Relaxed crystal structures

ZnAl2SiN4 (Imma), relaxed in r2SCAN:
{"group": "Imma", "cell": {"a": 6.199, "b": 7.452, "c": 7.425}, "sites": [["Zn", "4e", 0, 0.25, 0.0693], ["Al", "8g", 0.25, 0.5701, 0.25], ["Si", "4e", 0, 0.25, 0.4287], ["N", "8h", 0, 0.0664, 0.2767], ["N", "8i", 0.2289, 0.25, 0.567]]}

ZnAl2SiN4 (Cmc21), relaxed in r2SCAN:
{"group": "Cmc2_1", "cell": {"a": 12.303, "b": 21.498, "c": 5.009}, "sites": [["Si", "8b", 0.3752, 0.9152, 0], ["Si", "4a", 0, 0.7904, -0.0008], ["Si", "4a", 0, 0.0408, -0.0011], ["Zn", "8b", 0.1249, 0.9169, -0.002], ["Zn", "4a", 0, 0.5413, -0.0035], ["Zn", "4a", 0, 0.2923, -0.0032], ["Al", "8b", 0.2473, 0.7916, -0.0019], ["Al", "8b", 0.2531, 0.0415, -0.0022], ["Al", "8b", 0.1272, 0.6671, -0.0036], ["Al", "8b", 0.1224, 0.1664, -0.0033], ["N", "8b", 0.3679, 0.9127, 0.3485], ["N", "4a", 0, 0.7956, 0.3478], ["N", "4a", 0, 0.0319, 0.3468], ["N", "8b", 0.1192, 0.9194, 0.4088], ["N", "4a", 0, 0.5518, 0.4045], ["N", "4a", 0, 0.2886, 0.4076], ["N", "8b", 0.247, 0.7914, 0.3762], ["N", "8b", 0.2671, 0.0407, 0.3743], ["N", "8b", 0.1356, 0.6603, 0.3729], ["N", "8b", 0.1162, 0.1737, 0.3734]]}

ZnAl2SiN4 (P21), no spin, relaxed in r2SCAN:
{"group": "P112_1", "cell": {"a": 6.228, "b": 11.093, "c": 5.01, "gamma": 107.11}, "sites": [["Si", "2a", 0.5287, 0.7892, 0.0023], ["Zn", "2a", 0.0275, 0.7954, 0], ["Si", "2a", 0.8957, 0.0374, 0], ["Zn", "2a", 0.3958, 0.0409, -0.0008], ["Al", "2a", 0.7633, 0.29, -0.0014], ["Al", "2a", 0.2657, 0.2875, -0.0006], ["Al", "2a", 0.1504, 0.5431, 0], ["Al", "2a", 0.643, 0.5406, 0.001], ["N", "2a", 0.5203, 0.7816, 0.3501], ["N", "2a", 0.0366, 0.8028, 0.409], ["N", "2a", 0.9168, 0.0293, 0.3463], ["N", "2a", 0.3773, 0.0511, 0.4052], ["N", "2a", 0.7397, 0.2877, 0.3767], ["N", "2a", 0.2917, 0.2924, 0.3767], ["N", "2a", 0.1431, 0.5394, 0.3801], ["N", "2a", 0.6516, 0.5445, 0.3805]]}

ZnAl2SiN4 (Cmc21), no spin, relaxed in r2SCAN:
{"group": "Cmc2_1", "cell": {"a": 6.223, "b": 10.586, "c": 5.02}, "sites": [["Si", "4a", 0, 0.665, 0], ["Zn", "4a", 0, 0.1667, -0.0012], ["Al", "8b", 0.256, 0.9152, -0.0028], ["N", "4a", 0, 0.6589, 0.3473], ["N", "4a", 0, 0.1734, 0.4063], ["N", "8b", 0.274, 0.9157, 0.3747]]}
